Relaxed surfaces of NdYGaAlO6 (P-1)

Miller indices refer to the conventional cell with roughly a = 5.3 Å, b = 5.4 Å, c = 7.6 Å, alpha = 90.0°, beta = 90.0°, gamma = 90.0°. A slab's termination, or an adsorbate's site, needn't be the most stable one. Unless it was free, the lattice is the bulk crystal's, which may come from another functional.

A (1-12) slab (8 Al, 8 Ga, 8 Nd, 48 O and 8 Y atoms), relaxed in r2SCAN:
80
Lattice="7.5523 0 0 0.1525 10.7589 0 0 0 25.8828" pbc="T T F"
O 0.151 3.452 7.922
O 4.023 7.16 7.926
O 3.551 1.564 8.047
O 7.642 9.041 8.021
O 5.677 10.601 8.683
Nd 5.49 2.572 8.843
Nd 1.994 8.105 8.838
O 5.648 4.974 8.883
Ga 7.596 5.041 8.874
Ga 3.817 5.574 8.913
O 1.822 5.755 8.891
Y 5.737 8.21 8.859
Y 1.752 2.416 8.992
Al 3.739 0.108 9.113
Al 7.494 10.498 9.083
O 1.941 10.687 9.192
O 7.329 1.442 9.832
O 3.413 3.795 9.836
O 7.194 6.915 10.041
O 3.983 9.174 10.001
O 4.036 1.045 10.616
O 0.301 4.235 10.585
O 3.924 6.47 10.615
O 7.313 9.59 10.658
O 1.872 7.979 11.225
Y 1.969 5.532 11.414
Ga 7.473 2.594 11.546
O 5.593 3.075 11.524
Nd 5.85 5.435 11.495
O 1.806 2.192 11.562
Ga 3.694 2.689 11.551
Al 3.745 8.028 11.624
Al 7.547 7.998 11.632
Nd 1.751 10.598 11.684
Y 5.549 10.516 11.822
O 5.643 8.052 11.977
O 7.09 1.007 12.637
O 3.318 4.247 12.688
O 0.251 6.418 12.68
O 3.62 9.592 12.655
O 4.003 1.563 13.246
O 0.074 3.738 13.228
O 3.442 6.911 13.202
O 0.376 9.083 13.195
O 5.602 5.277 13.906
Y 5.697 2.813 14.061
Nd 1.942 2.731 14.198
O 1.735 0.378 14.321
Al 3.699 5.331 14.251
Al 7.501 5.301 14.259
Ga 7.552 10.64 14.332
Ga 3.773 10.736 14.337
Nd 5.396 7.894 14.388
O 5.652 10.254 14.358
Y 1.725 7.797 14.468
O 1.821 5.35 14.658
O 3.933 3.739 15.224
O 7.057 1.525 15.266
O 7.322 6.859 15.268
O 3.392 9.095 15.298
O 4.052 6.414 15.842
O 7.263 4.156 15.882
O 0.28 9.534 16.047
O 3.764 1.128 16.051
O 1.753 2.642 16.691
Al 7.354 2.462 16.77
Al 3.752 2.831 16.799
Y 1.789 0.155 16.891
Y 5.509 5.119 17.024
Nd 1.7 5.224 17.045
O 1.872 7.575 16.992
Ga 7.429 7.755 16.97
Ga 3.65 8.288 17.009
O 5.598 8.355 17
Nd 5.755 10.757 17.04
O 5.568 2.728 17.2
O 7.543 1.007 17.835
O 3.604 4.288 17.862
O 7.223 6.169 17.956
O 3.542 9.877 17.961

A (11-2) slab (8 Al, 8 Ga, 8 Nd, 48 O and 8 Y atoms), relaxed in r2SCAN:
80
Lattice="7.6203 0 0 0.1792 10.6906 0 0 0 26.0591" pbc="T T F"
O 3.861 0.866 7.99
O 0.118 4.529 7.995
O 3.943 6.385 8.091
O 7.618 9.723 8.14
O 2.096 8.226 8.771
Nd 2.101 10.628 8.858
O 5.947 2.205 8.998
Ga 3.908 2.428 9.02
Ga 0.102 2.944 8.96
O 2.046 2.967 8.966
Y 2.166 5.349 9.012
Nd 5.936 5.564 8.996
Y 5.83 10.581 9.003
Al 3.868 7.846 9.174
Al 0.285 8.259 9.165
O 5.85 8.023 9.321
O 4.242 4.154 9.917
O 0.404 6.547 9.909
O 3.858 9.546 10.082
O 0.48 1.147 10.249
O 3.551 6.81 10.6
O 3.628 1.528 10.705
O 7.507 3.774 10.655
O 0.369 9.135 10.74
O 5.786 0.044 11.3
Nd 5.75 2.508 11.536
Y 1.77 2.511 11.584
O 2.056 4.816 11.634
Ga 3.971 5.284 11.637
Ga 0.144 5.371 11.647
O 5.87 5.837 11.596
Al 0.076 0.005 11.734
Al 4.083 10.665 11.71
Y 6.145 8.121 11.77
Nd 2.226 8.181 11.879
O 2.175 10.627 12.144
O 4.356 9.09 12.722
O 7.502 1.543 12.804
O 4.351 3.818 12.85
O 0.466 6.911 12.752
O 7.462 9.511 13.209
O 4.132 1.095 13.255
O 7.457 4.239 13.337
O 3.727 6.418 13.307
O 2.017 2.701 13.915
Nd 1.966 5.148 14.18
Al 3.938 2.633 14.325
Al 0.11 2.664 14.349
Y 5.668 5.208 14.289
Ga 0.221 8.044 14.422
Ga 4.048 7.958 14.412
O 2.137 8.513 14.425
Y 2.243 0.127 14.475
Nd 5.883 0.13 14.523
O 5.942 7.492 14.463
O 5.848 2.594 14.76
O 3.823 4.194 15.319
O 0.385 1.11 15.354
O 4.306 9.555 15.404
O 0.642 6.518 15.459
O 3.534 1.491 15.81
O 0.335 3.783 15.977
O 7.571 9.175 16.142
O 3.788 6.781 16.15
O 5.963 5.306 16.739
Al 3.908 5.07 16.894
Al 0.325 5.483 16.885
Ga 0.106 0.21 17.039
Y 2.027 7.979 17.047
O 5.686 0.433 17.061
Y 5.983 2.748 17.056
Nd 5.876 7.764 17.063
O 2.147 10.362 17.093
Ga 4.091 10.385 17.099
Nd 2.091 2.701 17.201
O 2.097 5.102 17.288
O 4.195 3.606 17.919
O 0.249 6.944 17.968
O 0.153 1.772 18.069
O 4.075 8.799 18.065

A (010) slab (4 Al, 4 Ga, 4 Nd, 24 O and 4 Y atoms), relaxed in r2SCAN with the first 16 atoms held:
40
Lattice="5.3098 0 0 0.0201 7.5703 0 0 0 25.9604" pbc="T T F"
Nd 5.189 1.897 11.365
O 2.987 5.605 11.445
Al 2.592 3.767 11.606
Ga 2.602 7.552 11.606
O 2.197 1.929 11.767
Nd 5.305 5.637 11.848
O 4.13 0.29 12.729
O 4.082 3.471 12.782
O 1.455 4.106 13.178
O 1.52 7.176 13.226
Y 2.626 1.905 14.04
Al 5.223 3.761 14.315
O 4.75 5.601 14.265
Ga 5.233 7.546 14.315
O 0.385 1.92 14.365
Y 2.509 5.617 14.591
O 1.693 3.929 8.036
O 1.716 7.443 7.973
Y 2.453 1.916 8.679
O 4.833 5.587 8.782
O 0.226 1.961 8.875
Ga 0.102 7.469 8.913
Al 0.134 3.847 9.006
Y 2.617 5.655 9.072
O 3.717 0.318 9.882
O 3.746 3.453 9.987
O 1.075 4.011 10.55
O 1.035 7.302 10.562
O 3.607 0.334 15.328
O 3.666 3.42 15.346
O 1.044 4.053 15.91
O 1.016 7.226 16.008
Ga 2.645 0.078 16.945
Nd 5.138 1.864 16.857
Al 2.689 3.671 16.86
O 2.816 5.572 16.905
O 2.123 1.941 17.158
Nd 5.103 5.614 17.387
O 4.157 0.063 18.03
O 4.147 3.623 17.961

A (112) slab (8 Al, 8 Ga, 8 Nd, 48 O and 8 Y atoms), relaxed in r2SCAN:
80
Lattice="7.6203 0 0 -0.1268 10.6939 0 0 0 25.9009" pbc="T T F"
O 3.872 1.583 7.983
O 7.418 3.498 7.953
O 3.827 7.178 7.955
O 0.009 8.973 8.059
O 1.919 5.182 8.477
Nd 1.969 2.723 8.663
Y 5.678 2.58 8.871
Ga 0.074 5.119 8.924
O 5.912 0.256 9.039
Ga 3.765 5.59 8.953
Nd 5.821 7.938 8.992
Y 2.011 8.063 8.983
O 1.973 10.363 8.99
Al 3.886 0.152 9.091
Al 0.043 10.441 9.079
O 5.786 5.479 9.187
O 3.745 3.8 9.809
O 0.505 1.419 9.982
O 0.321 6.912 10.016
O 4.054 9.201 10.013
O 3.475 6.61 10.528
O 3.671 1.067 10.642
O 0.266 4.265 10.593
O 7.486 9.576 10.668
O 5.832 2.596 11.14
Nd 5.763 0.082 11.529
O 5.773 7.629 11.54
Y 1.841 0.083 11.554
Ga 0.121 2.663 11.584
Ga 3.942 2.744 11.578
Al 0.044 8.006 11.639
Al 3.856 8.053 11.602
Nd 2.055 5.276 11.738
Y 6.05 5.344 11.65
O 1.946 8.456 11.691
O 2.036 2.761 12.03
O 4.235 4.382 12.607
O 7.552 1.09 12.671
O 0.28 6.481 12.715
O 4.227 9.468 12.785
O 7.359 3.947 13.116
O 4.16 1.632 13.23
O 3.685 6.935 13.186
O 7.35 9.033 13.294
O 1.929 10.654 13.871
O 2.019 4.96 14.21
Nd 1.911 8.14 14.162
Ga 3.971 0.059 14.317
Y 2.251 2.638 14.347
Al 0.109 5.363 14.299
Al 3.921 5.409 14.262
Y 5.536 8.071 14.251
Ga 0.023 10.672 14.323
Nd 5.95 2.64 14.372
O 5.813 5.787 14.361
O 5.88 0.125 14.761
O 4.1 3.839 15.233
O 0.421 1.654 15.259
O 3.7 9.15 15.308
O 0.491 6.806 15.373
O 3.587 1.302 15.919
O 7.531 4.215 15.888
O 3.644 6.503 15.885
O 0.22 9.615 16.092
O 5.799 7.937 16.714
Al 0.206 2.57 16.81
Al 3.922 2.975 16.821
O 5.8 2.466 16.862
O 1.993 3.052 16.911
Y 1.954 5.353 16.918
Nd 5.764 5.478 16.909
Ga 0.2 7.825 16.948
Y 6.035 0.142 17.03
Ga 3.891 8.296 16.976
Nd 2.123 -0.001 17.238
O 2.046 8.234 17.424
O 3.956 4.443 17.842
O 0.22 1.139 17.917
O 0.138 6.237 17.946
O 4.167 9.917 17.948
